Relaxed structures: GaN/In0.1875Al0.3125Ga0.5N on GaN(10−10)

Each layer is strained to the substrate's lattice, and an alloy is one quasirandom cell.

A superlattice of the two layers (Al10Ga48In6N64), relaxed in r2SCAN:
128
Lattice="10.362 0 0 0 6.364 0 0 0 22.2732" pbc="T T T"
N 0.649 1.568 0.843
N 5.85 1.584 0.833
Ga 3.882 1.585 0.87
Ga 9.051 1.582 0.874
N 0.705 4.785 0.874
Ga 3.831 4.77 0.917
Ga 9.117 4.775 0.943
N 5.761 4.77 1.068
Ga 1.292 0.01 1.82
N 3.239 0.016 1.825
N 8.422 0 1.824
Ga 1.287 3.162 1.793
N 3.235 3.158 1.819
Ga 6.464 3.157 1.846
N 8.427 3.175 1.813
Ga 6.462 0.017 1.853
N 0.652 3.178 3.641
N 0.649 0 3.654
Ga 3.88 0.003 3.664
N 5.831 0.013 3.687
Ga 9.06 0.001 3.661
Ga 3.877 3.175 3.66
N 5.831 3.165 3.682
Ga 9.061 3.178 3.656
Ga 1.29 1.59 4.574
N 3.239 1.589 4.588
Ga 6.471 1.59 4.607
N 8.422 1.591 4.571
Ga 1.288 4.772 4.572
N 3.242 4.771 4.583
Ga 6.467 4.771 4.586
N 8.422 4.771 4.578
N 0.654 1.588 6.413
Ga 3.875 1.589 6.427
N 5.825 1.59 6.433
Ga 9.066 1.592 6.397
N 0.65 4.778 6.415
Ga 3.877 4.774 6.429
N 5.832 4.775 6.431
Ga 9.057 4.774 6.422
N 8.424 0.018 7.326
Ga 1.289 3.181 7.327
Ga 6.467 3.177 7.345
N 8.419 3.166 7.318
Ga 1.286 0.003 7.352
N 3.238 0.001 7.358
Ga 6.469 0.007 7.35
N 3.24 3.18 7.35
N 0.656 0.007 9.208
Ga 3.874 0.014 9.202
N 5.823 0.024 9.188
Ga 9.06 0.03 9.163
N 0.648 3.185 9.153
Ga 3.876 3.169 9.192
N 5.823 3.163 9.182
Ga 9.058 3.162 9.15
N 8.364 4.776 9.933
Ga 1.263 1.624 10.132
N 3.224 1.594 10.148
Ga 6.481 1.597 10.133
Ga 1.323 4.753 10.086
N 3.274 4.771 10.117
Ga 6.438 4.773 10.063
N 8.443 1.599 10.181
N 0.776 4.637 11.923
N 5.879 4.767 11.925
In 9.032 4.76 11.922
Ga 3.911 1.606 11.98
N 5.847 1.605 11.976
Al 9.027 1.62 12.003
N 0.553 1.743 11.951
Ga 3.913 4.746 11.967
In 1.308 0.028 12.924
Al 1.307 3.174 12.923
N 3.204 3.17 12.915
Ga 6.45 3.197 12.918
N 3.416 6.357 12.917
Ga 6.451 6.359 12.904
N 8.418 0.123 12.963
N 8.382 3.072 12.984
N 5.759 3.347 14.72
N 5.818 6.215 14.733
N 0.743 3.195 14.781
Ga 3.82 3.212 14.773
Ga 9.119 3.205 14.773
Ga 3.883 6.325 14.794
Ga 9.074 6.35 14.797
N 0.66 6.362 14.932
N 8.531 1.61 15.624
Al 1.321 1.585 15.719
N 3.24 1.583 15.71
In 6.435 1.611 15.678
N 3.154 4.773 15.747
Al 6.476 4.769 15.702
Al 1.257 4.786 15.75
N 8.39 4.763 15.772
N 0.83 1.479 17.517
N 5.867 4.776 17.512
N 0.554 4.904 17.513
Ga 3.869 1.563 17.594
In 9.079 1.575 17.63
Ga 3.917 4.78 17.556
Al 9.02 4.789 17.593
N 5.82 1.579 17.688
N 3.412 3.193 18.529
Ga 6.443 3.197 18.549
Al 1.307 6.343 18.5
N 3.202 6.327 18.516
In 1.307 3.229 18.565
N 8.416 3.323 18.608
N 8.379 6.219 18.612
Ga 6.442 6.341 18.551
N 0.735 0 20.355
Ga 3.819 0.006 20.371
N 5.759 0.12 20.355
N 5.817 3.066 20.377
Ga 3.881 3.162 20.406
Ga 9.069 3.186 20.446
Ga 9.116 6.354 20.402
N 0.655 3.171 20.58
Al 1.28 1.567 21.334
N 3.167 1.587 21.318
Al 6.455 1.579 21.297
N 8.365 1.571 21.305
Al 1.281 4.784 21.344
N 3.197 4.766 21.321
In 6.473 4.791 21.366
N 8.582 4.79 21.379
